Relaxed structures: amorphous SiO2/HfO2 with an oxide layer of 75% Dy and 25% Mo

Each slab has the added oxide between SiO2 below and HfO2 above. Learned potentials melted, quenched and relaxed it. DFT then relaxed only its middle, for up to 12 steps.

A slab (Dy6Hf24Mo2O111Si24), relaxed in r2SCAN:
167
Lattice="10.5 0 0 0 10.5 0 0 0 30" pbc="T T F"
O 7.79 6.24 5.48
O 4.939 6.402 5.532
O 10.41 6.859 5.47
O 6.233 4.165 5.705
O 9.533 4.225 5.811
O 0.733 9.463 5.841
O 2.525 7.428 5.855
O 2.498 0.951 6.02
Si 6.339 5.727 6.035
O 10.414 1.648 6.127
O 7.831 2.153 6.102
Si 9.263 5.832 6.063
Si 0.988 7.881 6.191
O 5.089 1.95 6.264
Si 1.001 0.464 6.468
Si 9.294 2.764 6.536
Si 6.422 2.822 6.573
Si 3.802 6.824 6.647
Si 3.625 1.691 6.932
O 2.949 3.075 7.418
O 6.349 5.993 7.642
O 4.55 7.909 7.612
O 3.467 5.588 7.68
O 9.305 6.053 7.687
O 0.857 7.606 7.793
O 1.061 4.887 8.03
O 0.977 0.293 8.074
O 7.126 8.416 8.117
O 3.947 0.714 8.165
O 9.174 3.035 8.16
O 6.599 3.22 8.16
Si 2.572 4.368 8.293
Si 5.906 7.375 8.347
Si 0.24 6.236 8.423
O 9.079 9.995 8.805
O 6.504 0.295 8.91
Si 7.905 3.385 9.137
Si 7.565 9.588 9.136
Si 0.03 10.46 9.348
Si 5.011 0.704 9.392
O 2.869 3.889 9.801
O 8.046 4.817 9.91
O 0.139 6.381 9.992
O 5.693 7.247 9.971
O 4.925 2.183 10.134
O 0.55 9.149 10.135
O 10.448 1.168 10.434
O 7.8 2.324 10.361
O 4.544 10.055 10.46
O 2.676 1.282 10.743
Si 3.484 2.701 10.718
O 7.513 8.985 10.658
Si 6.518 7.844 11.256
Si 8.15 5.123 11.501
Si 0.436 6.131 11.547
Si 3.353 10.478 11.497
O 1.896 5.497 11.721
Si 0.785 9.009 11.723
O 7.329 6.493 11.869
O 2.38 9.25 11.853
Si 7.683 2.337 11.992
O 9.677 5.233 12.044
Si 10.476 1.203 12.089
O 3.528 3.394 12.208
O 0.391 7.559 12.3
O 7.427 3.949 12.365
O 10.4 10.104 12.517
O 6.635 1.353 12.63
O 9.141 1.963 12.596
O 5.838 8.336 12.626
O 1.222 1.845 12.804
Si 2.923 4.837 12.791
O 3.933 0.471 12.902
O 4.125 5.731 13.319
Dy 5.798 10.39 13.866
O 1.925 4.409 14.015
Dy 6.08 6.38 13.995
Dy 2.719 1.755 14.299
O 2.147 10.004 14.881
O 8.206 6.699 15.068
O 4.804 1.24 15.228
O 0.024 1.442 15.306
O 1.704 7.14 15.35
O 7.985 10.276 15.278
O 6.189 4.699 15.478
O 5.729 8.084 15.538
O 7.94 2.658 15.687
Mo 8.936 1.218 15.902
Hf 1.992 4.936 15.891
Mo 1.763 8.767 16.025
O 3.03 3.253 16.056
Dy 8.231 4.871 16.123
Dy 7.894 8.304 16.411
Dy 5.151 2.93 16.462
O 0.156 4.878 16.738
O 0.247 9.209 16.848
O 3.529 5.816 16.962
Hf 4.877 7.385 17.209
O 3.095 8.774 17.253
O 6.82 6.564 17.503
O 9.12 1.056 17.669
O 4.873 1.479 18.272
O 5.324 9.011 18.353
O 8.734 8.963 18.411
O 8.471 3.933 18.47
O 1.818 3.58 18.649
O 5.352 4.067 18.599
O 1.764 0.445 18.673
Hf 0.093 4.998 18.817
Hf 10.347 10.251 18.82
Hf 3.719 10.462 18.854
Hf 3.289 5.115 19.002
O 1.629 6.169 19.107
Hf 7.01 5.337 19.152
O 9.106 6.294 19.202
O 4.672 6.588 19.216
O 10.272 1.417 20.026
O 7.006 1.547 20.029
Hf 5.27 2.551 20.061
Hf 1.678 2.31 20.18
Hf 8.589 2.623 20.16
Hf 8.642 8.025 20.191
Hf 5.429 8.184 20.261
O 3.506 1.436 20.352
O 6.96 6.771 20.478
O 10.313 9.206 20.511
O 3.771 9.326 20.521
O 10.479 3.913 20.558
O 3.547 4.009 20.637
O 6.997 3.995 20.687
O 7.061 9.273 20.666
O 1.755 2.79 22.286
O 5.253 2.789 22.286
O 8.754 2.79 22.287
O 1.752 8.04 22.287
O 5.254 8.04 22.289
O 8.754 8.04 22.289
O 1.755 0.065 22.482
O 5.257 0.064 22.482
O 8.754 0.064 22.487
O 1.757 5.315 22.479
O 5.254 5.315 22.483
O 8.755 5.313 22.486
Hf 0.006 4.201 22.77
Hf 3.505 4.201 22.771
Hf 7.003 4.202 22.771
Hf 0.005 9.45 22.774
Hf 3.505 9.452 22.771
Hf 7.004 9.451 22.776
Hf 1.756 1.537 23.869
Hf 5.255 1.536 23.869
Hf 8.755 1.536 23.871
Hf 1.756 6.785 23.869
Hf 5.254 6.786 23.872
Hf 8.756 6.786 23.872
O 0.005 2.827 24.24
O 3.504 2.829 24.242
O 7.001 2.828 24.242
O 0.005 8.076 24.244
O 3.501 8.079 24.241
O 7.004 8.078 24.247
O 0.005 0.388 24.296
O 3.506 0.389 24.296
O 7.004 0.388 24.3
O 0.008 5.636 24.295
O 3.505 5.638 24.298
O 7.003 5.639 24.296

A slab (Dy6Hf24Mo2O111Si24), relaxed in r2SCAN:
167
Lattice="10.5 0 0 0 10.5 0 0 0 30" pbc="T T F"
O 8.519 3.264 5.54
O 7.074 5.351 5.469
O 4.987 6.878 5.629
O 9.658 9.838 5.66
O 0.181 1.954 5.808
O 0.359 4.674 5.821
O 10.15 7.222 5.832
O 5.812 2.971 5.907
O 3.707 4.437 5.944
O 2.232 6.563 5.899
O 7.643 7.976 5.909
Si 7.146 3.866 6.137
Si 6.57 6.749 6.119
Si 9.993 3.36 6.231
Si 3.713 6.039 6.292
Si 9.18 8.419 6.336
Si 0.732 6.16 6.4
Si 0.029 0.477 6.46
O 3.584 1.677 6.552
Si 4.358 3.107 6.641
O 1.559 10.446 6.668
Si 2.772 0.63 7.51
O 6.54 6.491 7.707
O 9.819 3.483 7.843
O 7.267 3.893 7.762
O 9.779 0.637 7.904
O 3.912 6.239 7.896
O 0.684 6.24 8.03
O 9.44 8.628 7.955
O 3.672 9.899 8.112
O 4.418 3.445 8.211
O 2.139 1.494 8.739
Si 8.556 4.02 8.717
Si 5.299 6.483 8.719
O 8.817 5.601 9.04
Si 9.726 9.904 8.981
O 5.172 7.982 9.33
Si 4.736 9.533 9.291
Si 10.34 6.045 9.401
O 6.076 10.454 9.487
Si 4.485 4.068 9.722
O 5.528 5.316 9.78
O 0.61 9.554 9.769
O 8.474 9.685 9.974
O 8.446 3.272 10.116
O 10.331 1.359 10.235
O 0.523 4.784 10.168
Si 1.486 1.317 10.286
O 3.143 4.769 10.365
O 10.313 7.232 10.486
O 3.833 9.88 10.541
O 5.071 2.934 10.694
Si 7.187 10.326 10.697
Si 9.109 2.123 10.993
O 1.905 2.69 10.983
Si 1.765 4.275 11.04
Si 0.425 8.577 11.138
O 7.867 1.165 11.332
O 1.97 8.271 11.617
O 1.887 0.379 11.659
Si 2.921 9.566 11.793
O 6.482 9.619 11.978
Si 5.236 2.808 12.299
O 10.122 9.304 12.304
O 9.861 2.589 12.353
O 5.072 1.247 12.602
O 1.309 4.563 12.617
O 6.826 3.211 12.706
O 3.991 9.421 12.983
O 4.256 3.745 13.122
Si 5.412 10.234 13.077
Si 0.184 3.591 13.378
Dy 0.204 0.388 13.659
O 9.537 4.46 14.125
O 1.102 2.567 14.244
O 1.801 9.389 14.309
Mo 7.448 3.45 14.409
O 6.796 5.171 14.554
O 5.857 10.232 14.596
O 8.647 2.086 14.7
O 2.906 6.569 14.845
Dy 3.19 4.14 14.884
O 0.208 7.211 15.067
O 6.167 2.616 15.227
Mo 1.804 7.884 15.266
O 3.525 2.048 15.717
O 0.014 0.379 15.804
Dy 9.767 5.484 16.099
Dy 5.299 0.88 16.276
O 8.045 6.919 16.276
Dy 1.576 1.81 16.487
O 4.577 4.7 16.532
Hf 6.413 5.667 16.51
O 0.992 4.063 16.592
O 7.908 4.183 16.587
Dy 8.655 1.132 16.724
O 1.952 8.308 17.004
O 7.195 10.03 16.957
Hf 7.86 8.336 17.672
O 6.073 7.3 17.79
O 6.641 1.939 17.979
O 2.256 0.293 18.119
O 9.847 7.852 18.072
O 9.638 2.592 18.215
O 2.611 2.847 18.297
O 9.662 5.202 18.395
O 9.659 10.464 18.379
Hf 4.207 4.153 18.526
O 6.218 4.899 18.513
O 2.586 5.409 18.48
Hf 0.814 9.343 18.518
Hf 0.936 4.045 18.722
Hf 8.005 3.869 18.752
O 4.577 2.57 19.74
O 7.833 7.73 19.673
Hf 2.757 1.343 19.813
Hf 6.062 6.66 19.814
Hf 9.68 6.686 19.839
Hf 6.229 1.239 19.913
Hf 9.648 1.292 19.932
O 4.402 7.761 19.867
O 1.072 7.853 19.881
Hf 2.757 6.738 19.987
O 0.911 2.508 20.069
O 7.919 2.562 20.218
O 4.462 0.146 20.29
O 4.401 5.254 20.311
O 8.014 5.284 20.321
O 0.917 10.477 20.323
O 7.866 0.058 20.353
O 0.842 5.325 20.361
O 2.67 1.206 21.993
O 6.175 1.203 21.993
O 9.672 1.206 21.997
O 2.669 6.457 21.995
O 6.174 6.453 21.99
O 9.675 6.454 21.991
O 2.673 3.927 22.19
O 6.173 3.926 22.183
O 9.674 3.926 22.192
O 2.672 9.179 22.192
O 6.174 9.175 22.186
O 9.672 9.177 22.187
Hf 0.923 5.043 22.479
Hf 4.423 5.041 22.474
Hf 7.923 5.04 22.473
Hf 0.921 10.293 22.479
Hf 4.423 10.291 22.476
Hf 7.923 10.293 22.477
Hf 2.673 2.455 23.579
Hf 6.173 2.455 23.576
Hf 9.672 2.455 23.583
Hf 2.672 7.705 23.58
Hf 6.173 7.703 23.576
Hf 9.672 7.704 23.576
O 4.422 1.158 23.948
O 4.425 6.408 23.949
O 7.924 6.409 23.946
O 0.922 1.16 23.954
O 7.923 1.16 23.953
O 0.923 3.603 24.006
O 4.424 3.6 24.002
O 7.919 3.603 24.003
O 0.92 6.41 23.953
O 4.423 8.85 24.003
O 0.92 8.853 24.004
O 7.921 8.851 24.004

A slab (Dy6Hf24Mo2O111Si24), relaxed in r2SCAN:
167
Lattice="10.5 0 0 0 10.5 0 0 0 29" pbc="T T F"
O 1.726 0.815 5.032
O 8.563 4.352 5.085
O 4.494 1.259 5.231
O 8.873 7.211 5.165
O 9.904 9.843 5.153
O 7.326 1.817 5.356
O 9.898 2.016 5.39
O 2.766 3.223 5.413
O 5.592 3.574 5.637
Si 0.227 0.651 5.694
Si 2.967 1.622 5.724
Si 8.208 5.837 5.741
O 6.58 5.995 5.694
Si 8.563 2.838 5.771
Si 5.797 2.002 5.899
O 1.761 5.754 5.918
Si 9.53 8.482 5.981
Si 2.728 4.519 6.367
Si 5.654 4.928 6.502
O 0.451 7.987 6.535
O 4.114 5.325 6.628
Si 1.43 6.865 7.069
O 8.553 8.902 7.194
O 0.432 0.506 7.31
O 2.876 1.287 7.318
O 8.64 5.703 7.312
O 8.455 3.114 7.385
O 5.712 1.647 7.47
O 2.737 7.598 7.699
O 2.188 3.916 7.782
O 6.353 4.644 7.949
Si 7.969 4.474 8.159
Si 1.719 0.686 8.293
O 0.811 6.047 8.321
O 6.681 10.021 8.612
Si 8.082 9.222 8.691
Si 5.891 0.9 8.891
O 2.332 9.874 8.861
Si 1.668 4.85 9.024
Si 2.382 8.321 9.159
O 7.684 7.788 9.355
O 1.22 1.623 9.529
O 8.452 4.499 9.632
O 3.093 5.408 9.67
O 9.32 9.701 9.663
O 4.679 0.218 9.769
O 6.529 1.948 9.947
O 5.761 6.226 9.957
O 1.015 8.099 10.037
O 3.734 8.164 10.035
O 0.891 4.301 10.309
Si 4.508 5.42 10.481
Si 6.861 7.231 10.605
O 4.783 3.805 10.677
Si 4.602 9.378 10.681
Si 10.369 9.059 10.813
Si 1.016 1.422 11.13
Si 6.036 2.865 11.197
O 5.94 8.522 11.215
O 0.691 10.37 11.398
Dy 9.331 4.742 11.46
O 7.736 6.515 11.745
O 7.241 3.7 11.842
O 2.369 1.949 11.871
O 10.327 2.33 11.899
O 4.026 5.904 11.945
Dy 2.443 4.26 12.015
O 9.693 8.307 12.033
O 3.869 9.749 12.066
O 5.505 2.042 12.524
O 0.854 5.501 12.832
Dy 4.295 7.723 13.168
Dy 3.726 1.018 13.312
Si 9.945 2.441 13.538
O 9.193 3.884 13.612
Dy 8.429 7.467 13.722
O 8.693 1.45 13.932
O 3.404 3.916 13.946
Dy 7.076 3.13 13.955
O 6.058 6.993 14.124
Si 1.181 6.241 14.24
O 2.497 7.158 14.201
O 0.769 2.21 14.412
O 4.675 9.672 14.5
O 10.362 6.906 14.905
O 8.023 9.14 14.916
O 2.681 0.431 15.292
O 6.399 1.507 15.407
Si 2.984 4.351 15.426
O 1.468 5.027 15.418
Hf 8.072 0.365 15.596
O 5.892 4.084 15.622
O 8.05 6.111 15.641
Hf 6.059 6.118 15.912
Mo 3.971 9.679 16.151
Hf 1.369 1.612 16.308
O 3.119 2.948 16.288
O 3.841 5.506 16.262
O 9.793 1.23 16.434
O 4.812 8.019 16.489
Hf 9.741 5.811 16.665
Hf 5.252 2.541 16.816
O 9.408 3.916 16.779
O 2.522 8.824 16.853
O 4.662 0.46 17.175
Hf 3.12 7.01 17.473
O 7.728 0.261 17.662
O 1.443 0.359 17.834
O 6.41 6.398 17.82
Hf 8.944 2.356 17.892
O 7.005 2.896 17.907
O 1.187 6.619 17.878
O 0.989 2.976 18.033
O 9.239 6.369 18.496
O 4.564 3.047 18.663
O 4.044 6.975 19.165
O 9.619 1.029 19.402
O 9.71 8.938 19.416
Hf 8.018 10.201 19.502
O 9.478 3.606 19.576
Hf 5.958 6.846 19.613
Hf 0.192 7.097 19.587
Hf 0.792 10.316 19.569
Hf 6.118 3.178 19.738
Mo 0.702 3.319 19.751
O 1.409 4.944 20.105
O 1.632 8.533 20.131
O 6.962 8.543 20.114
O 7.035 1.431 20.206
O 1.592 1.699 20.231
O 6.708 5.034 20.209
O 0.405 3.274 21.834
O 5.654 3.274 21.84
O 0.403 6.775 21.835
O 5.652 6.776 21.84
O 0.402 10.273 21.835
O 5.651 10.275 21.841
O 2.933 3.275 22.033
O 8.182 3.275 22.037
O 2.931 6.774 22.034
O 8.18 6.778 22.038
O 2.93 10.275 22.034
O 8.179 10.276 22.037
Hf 1.819 1.525 22.318
Hf 7.069 1.526 22.326
Hf 1.82 5.023 22.318
Hf 7.07 5.026 22.324
Hf 1.818 8.524 22.318
Hf 7.066 8.526 22.327
Hf 4.405 3.273 23.424
Hf 9.657 3.274 23.422
Hf 4.403 6.773 23.424
Hf 9.656 6.775 23.421
Hf 4.402 10.274 23.425
Hf 9.655 10.274 23.422
O 0.451 1.526 23.789
O 3.258 1.525 23.847
O 5.699 1.524 23.797
O 0.451 5.022 23.789
O 3.259 5.024 23.848
O 5.7 5.024 23.794
O 8.512 5.027 23.849
O 0.451 8.525 23.792
O 3.258 8.524 23.846
O 5.699 8.524 23.799
O 8.51 1.526 23.85
O 8.511 8.527 23.85

A slab (Dy6Hf24Mo2O111Si24), relaxed in r2SCAN:
167
Lattice="10.5 0 0 0 10.5 0 0 0 29" pbc="T T F"
O 9.453 1.031 5.021
O 2.692 1.472 5.033
O 0.976 9.902 5.013
O 9.105 8.671 5.219
O 3.424 9.337 5.206
O 3.265 4.152 5.255
O 4.354 6.725 5.279
O 8.498 3.562 5.402
Si 9.963 10.041 5.532
Si 2.359 10.477 5.628
O 0.69 3.065 5.651
O 5.934 4.643 5.69
O 8.193 6.123 5.746
Si 9.647 2.476 5.815
Si 2.338 2.895 5.783
Si 4.397 5.188 5.894
Si 4.208 8.184 6.026
Si 7.524 4.675 6.13
O 5.645 8.907 6.304
Si 8.807 7.499 6.352
O 10.143 7.243 7.216
O 9.979 10.101 7.154
O 2.252 0.192 7.26
O 2.799 2.696 7.34
O 9.347 2.107 7.379
O 3.351 7.867 7.379
O 7.481 0.161 7.506
O 3.961 5.355 7.462
O 7.769 8.031 7.459
Si 6.704 9.219 7.489
O 7.533 4.379 7.717
Si 9.003 0.622 7.936
Si 2.952 1.328 8.204
Si 3.072 6.487 8.214
O 1.5 6.109 8.347
O 4.458 0.77 8.468
Si 0.307 7.176 8.7
O 5.938 9.104 8.905
Si 6.996 4.191 9.289
O 0.964 8.556 9.384
O 8.978 0.561 9.535
O 2.045 1.547 9.531
Si 4.792 10.037 9.524
O 3.874 6.675 9.602
O 5.445 3.663 9.719
O 3.41 9.272 9.665
O 9.792 6.649 9.777
O 7.944 2.991 9.863
O 7.082 5.542 10.102
Si 2.094 8.903 10.503
Si 8.475 1.68 10.6
Dy 8.17 7.078 10.954
O 5.242 10.413 11.034
Si 2.373 1.365 11.092
Si 4.563 3.716 11.08
O 3.284 4.807 11.181
Si 3.551 6.47 11.165
O 3.786 2.221 11.258
O 9.826 1.928 11.416
O 2.318 7.559 11.421
O 1.967 10.302 11.419
O 7.468 8.993 11.554
O 7.405 1.143 11.688
Si 6.602 10.247 11.917
O 4.692 6.77 12.236
O 1.624 2.247 12.275
O 5.182 3.903 12.575
Si 0.055 2.39 12.739
O 9.097 6.978 13.02
O 10.158 3.854 13.201
Dy 3.375 3.001 13.572
O 6.204 10.165 13.551
O 3.953 1.025 13.857
O 10.36 1.439 14.055
Dy 5.256 5.97 14.113
O 3.824 8.91 14.238
O 7.327 5.218 14.329
Si 4.771 10.296 14.363
Mo 8.398 6.786 14.602
O 6.815 7.72 14.711
Dy 8.826 3.606 14.818
O 3.868 4.548 15.052
O 7.653 1.693 15.385
O 9.443 5.595 15.634
O 1.692 7.357 15.58
O 2.329 2.469 15.653
O 9.103 8.099 15.711
Dy 7.571 9.811 15.702
Mo 2.938 8.5 15.822
Hf 0.712 1.281 15.869
O 2.043 10.071 15.888
O 5.232 10.265 15.936
O 4.361 7.066 16.059
O 5.534 2.896 16.347
O 10.201 2.968 16.407
O 9.597 0.059 16.588
Si 6.911 2.205 16.709
Hf 3.726 3.485 16.717
Dy 10.343 6.77 17.292
O 6.525 5.569 17.636
O 6.742 0.887 17.697
O 7.817 3.102 17.737
O 3.61 8.8 17.653
O 1.246 4.995 17.855
Hf 5.059 6.811 17.909
O 6.223 8.638 17.902
O 1.093 8.535 17.966
O 0.856 1.357 18.066
O 3.765 1.714 18.107
Hf 4.919 10.389 18.143
O 3.917 4.864 18.168
Hf 10.335 3.535 18.31
Hf 10.207 9.948 18.368
O 9.048 8.201 18.465
O 9.262 5.262 18.592
Hf 7.428 4.897 19.25
Hf 2.309 1.367 19.481
Hf 7.635 1.697 19.534
Hf 2.404 5.263 19.481
O 3.711 6.949 19.496
Hf 2.408 8.51 19.488
Hf 7.463 8.673 19.514
O 8.713 10.444 19.591
O 3.567 10.23 19.685
O 9.179 2.883 19.817
O 1.492 3.312 19.829
O 6.588 6.783 19.913
O 6.19 10.347 19.923
O 6.354 3.266 19.982
O 1.175 6.802 19.979
O 1.059 10.223 19.995
O 2.287 1.536 21.618
O 7.537 1.536 21.62
O 2.286 5.03 21.616
O 7.536 5.032 21.621
O 2.285 8.535 21.614
O 7.534 8.534 21.619
O 5.008 1.531 21.808
O 10.259 1.539 21.814
O 5.008 5.028 21.813
O 10.257 5.034 21.812
O 5.007 8.53 21.81
O 10.257 8.535 21.814
Hf 0.876 3.287 22.102
Hf 6.126 3.28 22.101
Hf 0.871 6.784 22.098
Hf 6.122 6.78 22.102
Hf 0.873 10.286 22.1
Hf 6.124 10.281 22.101
Hf 3.541 1.53 23.202
Hf 8.789 1.535 23.205
Hf 3.537 5.028 23.202
Hf 8.789 5.033 23.205
Hf 3.535 8.529 23.199
Hf 8.786 8.533 23.204
O 2.245 3.284 23.578
O 4.687 3.277 23.627
O 7.494 3.284 23.578
O 9.937 3.287 23.631
O 2.241 6.785 23.569
O 4.682 6.778 23.625
O 7.491 6.787 23.576
O 9.933 6.783 23.627
O 2.243 10.281 23.573
O 4.684 10.28 23.623
O 7.492 10.284 23.576
O 9.934 10.285 23.626

A slab (Dy6Hf24Mo2O111Si24), relaxed in r2SCAN:
167
Lattice="10.5 0 0 0 10.5 0 0 0 30" pbc="T T F"
O 9.097 1.572 5.373
O 8.231 4.339 5.462
O 7.171 6.848 5.463
O 8.261 9.441 5.519
O 0.413 10.182 5.763
Si 9.341 0.075 6.024
O 5.529 4.785 6.134
Si 7.1 5.345 6.144
O 3.192 10.084 6.114
Si 8.939 3.014 6.165
Si 7.196 8.347 6.151
O 5.653 8.899 6.169
O 5.599 0.946 6.348
O 2.897 3.779 6.587
O 10.487 3.394 6.676
Si 4.717 10.113 6.734
Si 1.708 10.411 6.746
O 1.726 1.472 7.185
O 7.702 2.66 7.189
Si 4.393 4.19 7.192
Si 1.526 3.075 7.25
Si 6.295 1.896 7.486
O 9.164 0.213 7.642
O 7.541 5.536 7.703
O 7.702 8.119 7.681
O 5.116 2.912 7.888
O 1.435 9.415 8.003
O 4.487 10.1 8.343
O 4.138 5.215 8.425
Si 7.386 6.855 8.647
O 6.744 0.899 8.677
O 1.603 3.578 8.783
Si 8.28 0.438 8.963
O 5.848 6.997 9.146
O 2.149 6.94 9.264
Si 1.585 8.472 9.319
Si 5.019 5.734 9.685
O 8.382 6.816 9.844
O 9.273 1.342 9.865
Si 4.061 10.185 9.886
O 0.118 8.254 9.973
O 7.906 9.671 9.958
O 0.042 5.542 10.079
Si 0.972 4.201 10.153
O 2.82 9.159 10.172
O 5.897 4.641 10.434
Si 9.82 6.931 10.537
O 3.553 1.025 10.611
Si 2.503 6.334 10.776
O 4.143 6.479 10.839
O 5.269 9.496 10.77
O 2.284 4.748 10.926
O 0.188 3.119 10.998
Si 10.221 1.592 11.175
Si 6.871 9.691 11.204
O 1.014 0.624 11.316
O 6.878 0.637 11.914
O 7.439 3.28 11.851
Si 2.529 0.9 11.96
Si 6.356 4.494 12.027
O 2.079 7.25 11.991
O 9.444 7.097 12.082
O 7.069 8.419 12.154
Dy 3.937 8.268 12.352
O 9.275 1.483 12.487
O 7.111 5.863 12.46
Si 7.707 1.877 12.574
O 2.472 2.272 12.738
Si 7.98 7.188 12.836
O 3.1 10.172 12.897
O 5.135 4.176 12.997
O 7.188 2.069 14.089
Dy 3.43 3.482 14.118
O 8.235 7.487 14.349
O 4.501 7.888 14.449
O 2.741 5.653 14.647
O 10.412 3.912 14.692
O 4.5 1.713 14.919
O 6.122 10.249 14.94
Si 6.077 1.362 15.026
Dy 3.987 9.918 15.489
Mo 3.585 6.806 15.658
O 2.155 3.269 16.098
O 2.518 8.081 16.194
Mo 0.456 3.723 16.288
O 7.394 5.369 16.316
Dy 8.835 6.841 16.298
O 6.58 1.682 16.532
O 4.42 5.843 16.871
O 9.853 2.431 16.951
O 10.417 5.355 17.011
Dy 7.611 3.532 17.085
O 9.014 8.927 17.082
O 5.055 9.159 17.113
Dy 7.141 10.068 17.076
O 8.611 0.45 18.705
O 8.695 6.97 18.715
O 3.513 0.339 18.798
O 6.158 3.644 18.776
O 0.659 0.225 18.854
O 6.046 0.262 18.933
O 0.824 3.702 18.863
O 3.643 3.727 18.882
O 8.796 3.79 18.9
O 0.679 7.313 18.914
O 3.49 7.299 18.887
O 5.995 7.269 18.934
Hf 9.911 9.005 18.923
Hf 4.655 5.588 19.122
Hf 9.986 1.974 19.186
Hf 10.028 5.502 19.247
Hf 4.688 8.988 19.176
Hf 4.673 1.992 19.289
Hf 2.068 0.234 20.366
Hf 7.397 0.275 20.433
Hf 2.179 3.759 20.386
Hf 7.381 7.199 20.36
Hf 2.082 7.331 20.393
O 8.488 8.986 20.362
Hf 7.388 3.772 20.452
O 3.246 5.532 20.59
O 3.233 9.061 20.635
O 3.259 1.994 20.706
O 8.536 2.018 20.67
O 8.541 5.485 20.727
O 0.736 1.989 20.822
O 5.966 5.443 20.779
O 0.763 5.494 20.846
O 0.715 9.036 20.834
O 5.993 9.025 20.85
O 5.976 2.021 20.859
O 1.875 0.253 22.516
O 7.127 0.261 22.523
O 1.877 3.757 22.517
O 7.127 3.751 22.523
O 1.877 7.255 22.521
O 7.126 7.255 22.522
O 4.599 0.257 22.712
O 9.848 0.255 22.712
O 4.599 3.754 22.715
O 9.849 3.757 22.714
O 4.6 7.255 22.716
O 9.848 7.256 22.715
Hf 0.464 2.006 22.998
Hf 5.717 2.006 23.008
Hf 0.465 5.506 23.003
Hf 5.714 5.504 23.005
Hf 0.464 9.006 23.002
Hf 5.714 9.007 23.003
Hf 3.127 0.254 24.101
Hf 8.38 0.255 24.106
Hf 3.127 3.753 24.104
Hf 8.38 3.754 24.107
Hf 3.128 7.254 24.105
Hf 8.379 7.255 24.106
O 1.833 2.006 24.471
O 4.275 2.003 24.53
O 7.084 2.008 24.485
O 9.528 2.004 24.527
O 1.833 5.506 24.478
O 4.275 5.504 24.53
O 7.084 5.507 24.478
O 9.526 5.505 24.529
O 1.833 9.009 24.476
O 4.274 9.005 24.527
O 7.084 9.009 24.476
O 9.526 9.005 24.529
